Relaxed structures from a DFT study of gaseous TaO(OMe)3; name: trimethoxooxotantalum

They can include metastable forms and fragments. An ion may have rearranged or come apart. Learned potentials proposed many of the starting structures.

The neutral form of TaO(OMe)3 (3 C, 9 H, 4 O and 1 Ta atoms, singlet), relaxed in ωB97X-D3(BJ):
17
pbc="F F F"
Ta -0.003 -0.002 0.006
O 0.649 0.294 -1.565
C 2.029 1.971 1.308
O 0.966 1.046 1.259
H 1.673 2.927 1.725
H 2.831 1.583 1.958
H 2.442 2.152 0.301
C -2.815 1.022 -0.871
O -1.837 0.493 -0.005
H -2.398 1.203 -1.876
H -3.658 0.316 -0.956
H -3.197 1.974 -0.466
C 0.683 -3.039 -0.189
O 0.188 -1.853 0.391
H -0.129 -3.779 -0.276
H 1.099 -2.845 -1.192
H 1.476 -3.463 0.45

The cation of TaO(OMe)3 (3 C, 9 H, 4 O and 1 Ta atoms, charge +1, doublet), relaxed in ωB97X-D3(BJ):
17
pbc="F F F"
Ta 0.013 0.438 -0.638
O 0.047 1.515 -2.23
C -1.103 2.217 1.841
O -0.617 1.476 0.72
H -1.977 1.699 2.257
H -0.305 2.287 2.593
H -1.387 3.22 1.494
C 3.029 -0.573 0.033
O 1.701 -0.137 -0.262
H 3.701 -0.203 -0.753
H 3.325 -0.167 1.01
H 3.042 -1.672 0.057
C -1.938 -2.083 -1.228
O -1.101 -0.931 -1.09
H -1.324 -2.985 -1.104
H -2.379 -2.059 -2.234
H -2.728 -2.043 -0.466

The anion of TaO(OMe)3 (3 C, 9 H, 4 O and 1 Ta atoms, charge -1, doublet), relaxed in ωB97X-D3(BJ):
17
pbc="F F F"
Ta 0.16 -0.27 -0.07
O 1.43 0.031 -1.252
C 1.127 2.446 0.945
O 0.095 1.529 0.77
H 1.736 2.211 1.844
H 1.815 2.461 0.077
H 0.718 3.47 1.082
C -2.676 0.772 -0.716
O -1.834 -0.214 -0.219
H -2.571 0.901 -1.815
H -3.738 0.516 -0.518
H -2.472 1.757 -0.247
C 1.271 -3.144 0.019
O 0.23 -2.23 0.128
H 0.879 -4.153 -0.223
H 1.99 -2.856 -0.774
H 1.84 -3.228 0.968
